Relaxed crystal structures

CrAlB4 (P6/mmm), relaxed in r2SCAN:
{"group": "P6/mmm", "cell": {"a": 2.983, "c": 6.418}, "sites": [["Cr", "1a", 0, 0, 0], ["Al", "1b", 0, 0, 0.5], ["B", "4h", "1/3", "2/3", 0.2507]]}

Mo7Al6B28 (P6/m), relaxed in r2SCAN:
{"group": "P6/m", "cell": {"a": 7.839, "c": 6.729}, "sites": [["Mo", "1a", 0, 0, 0], ["Mo", "6j", 0.4269, 0.2842, 0], ["Al", "6k", 0.4153, 0.2762, 0.5], ["B", "12l", 0.2375, 0.0473, 0.2575], ["B", "12l", 0.4769, 0.0955, 0.2561], ["B", "4h", "1/3", "2/3", 0.2589]]}

VAlB3 (P-3m1), relaxed in r2SCAN:
{"group": "P-3m1", "cell": {"a": 2.951, "c": 12.694}, "sites": [["V", "2c", 0, 0, 0.118], ["B", "2d", "1/3", "2/3", 0.0006], ["B", "2d", "1/3", "2/3", 0.2366], ["B", "2d", "1/3", "2/3", 0.7571], ["Al", "2d", "1/3", "2/3", 0.4091]]}

Mo3Al2B12 (Cmmm), relaxed in r2SCAN:
{"group": "Cmmm", "cell": {"a": 2.959, "b": 15.32, "c": 6.764}, "sites": [["Mo", "2a", 0, 0, 0], ["Mo", "4i", 0, 0.333, 0], ["Al", "4j", 0, 0.3491, 0.5], ["B", "8n", 0, 0.1106, 0.2529], ["B", "8n", 0, 0.2223, 0.2579], ["B", "8n", 0, 0.4444, 0.248]]}

V2AlB6 (R3m), relaxed in r2SCAN:
{"group": "R3m", "cell": {"a": 2.985, "c": 29.055}, "sites": [["Al", "3a", 0, 0, 0], ["V", "3a", 0, 0, 0.1091], ["V", "3a", 0, 0, 0.2099], ["B", "3a", 0, 0, 0.7203], ["B", "3a", 0, 0, 0.3828], ["B", "3a", 0, 0, 0.8256], ["B", "3a", 0, 0, 0.4919], ["B", "3a", 0, 0, 0.9278], ["B", "3a", 0, 0, 0.5981]]}

Mn7Al6B28 (P6/m), relaxed in r2SCAN:
{"group": "P6/m", "cell": {"a": 7.917, "c": 6.43}, "sites": [["Mn", "1a", 0, 0, 0], ["Mn", "6j", 0.4266, 0.2835, 0], ["Al", "6k", 0.4167, 0.2773, 0.5], ["B", "12l", 0.2375, 0.0475, 0.2534], ["B", "12l", 0.4768, 0.0954, 0.253], ["B", "4h", "1/3", "2/3", 0.2565]]}

Hf9Al8B12 (P-3m1), relaxed in r2SCAN:
{"group": "P-3m1", "cell": {"a": 5.464, "c": 14.475}, "sites": [["Hf", "1a", 0, 0, 0], ["Hf", "2d", "1/3", "2/3", -0.0008], ["Hf", "2c", 0, 0, 0.2342], ["Hf", "2d", "1/3", "2/3", 0.2503], ["Hf", "2d", "1/3", "2/3", 0.7676], ["B", "12j", 0.3329, -0.0025, 0.1206], ["Al", "2d", "1/3", "2/3", 0.4538], ["Al", "6i", 0.8348, 0.1652, 0.3963]]}

Sc6Al4B9 (P-3m1), relaxed in r2SCAN:
{"group": "P-3m1", "cell": {"a": 5.472, "c": 18.27}, "sites": [["Sc", "2c", 0, 0, 0.0963], ["Sc", "2d", "1/3", "2/3", 0.0962], ["Sc", "2d", "1/3", "2/3", 0.904], ["Sc", "2c", 0, 0, 0.284], ["Sc", "2d", "1/3", "2/3", 0.298], ["Sc", "2d", "1/3", "2/3", 0.7179], ["B", "6g", 0.3332, 0, 0], ["B", "12j", 0.333, -0.0029, 0.1936], ["Al", "2d", "1/3", "2/3", 0.463], ["Al", "6i", 0.8361, 0.1639, 0.4174]]}

Sc6Al4B9 (P3m1), relaxed in r2SCAN:
{"group": "P3m1", "cell": {"a": 5.509, "c": 35.509}, "sites": [["Sc", "1a", 0, 0, 0], ["Sc", "1b", "1/3", "2/3", 0], ["Sc", "1c", "2/3", "1/3", 0], ["Sc", "1a", 0, 0, 0.0989], ["Sc", "1b", "1/3", "2/3", 0.0989], ["Sc", "1c", "2/3", "1/3", 0.0989], ["Sc", "1a", 0, 0, 0.1976], ["Sc", "1b", "1/3", "2/3", 0.1978], ["Sc", "1c", "2/3", "1/3", 0.1976], ["Sc", "1a", 0, 0, 0.2942], ["Sc", "1b", "1/3", "2/3", 0.2987], ["Sc", "1c", "2/3", "1/3", 0.2936], ["Sc", "1a", 0, 0, 0.901], ["Sc", "1b", "1/3", "2/3", 0.901], ["Sc", "1c", "2/3", "1/3", 0.901], ["Sc", "1a", 0, 0, 0.8024], ["Sc", "1b", "1/3", "2/3", 0.8023], ["Sc", "1c", "2/3", "1/3", 0.8024], ["Sc", "1a", 0, 0, 0.7063], ["Sc", "1b", "1/3", "2/3", 0.7067], ["Sc", "1c", "2/3", "1/3", 0.7001], ["Sc", "1c", "2/3", "1/3", 0.4358], ["Sc", "1a", 0, 0, 0.5037], ["Sc", "1b", "1/3", "2/3", 0.5689], ["B", "6e", 0.3334, 0, 0.0494], ["B", "6e", 0.3333, 0, 0.1483], ["B", "6e", 0.3331, -0.0022, 0.2477], ["B", "6e", 0.3333, 0, 0.9505], ["B", "6e", 0.3334, 0, 0.8516], ["B", "6e", 0.3361, 0.0029, 0.7523], ["Al", "1b", "1/3", "2/3", 0.3778], ["Al", "3d", 0.8345, 0.1655, 0.3638], ["Al", "3d", 0.1646, 0.8354, 0.436], ["Al", "3d", 0.4999, 0.5001, 0.5034], ["Al", "3d", 0.8319, 0.1681, 0.5737], ["Al", "3d", 0.1671, 0.8329, 0.6387]]}

Sc6Al4B9 (P-3m1), relaxed in r2SCAN:
{"group": "P-3m1", "cell": {"a": 5.466, "c": 18.048}, "sites": [["Sc", "2c", 0, 0, 0.0977], ["Sc", "2d", "1/3", "2/3", 0.0974], ["Sc", "2d", "1/3", "2/3", 0.9027], ["Sc", "2c", 0, 0, 0.296], ["Al", "2d", "1/3", "2/3", 0.2707], ["Sc", "2d", "1/3", "2/3", 0.7052], ["B", "6g", 0.3332, 0, 0], ["B", "12j", 0.3334, 0.004, 0.1949], ["Sc", "2d", "1/3", "2/3", 0.4245], ["Al", "6i", 0.8338, 0.1662, 0.4361]]}
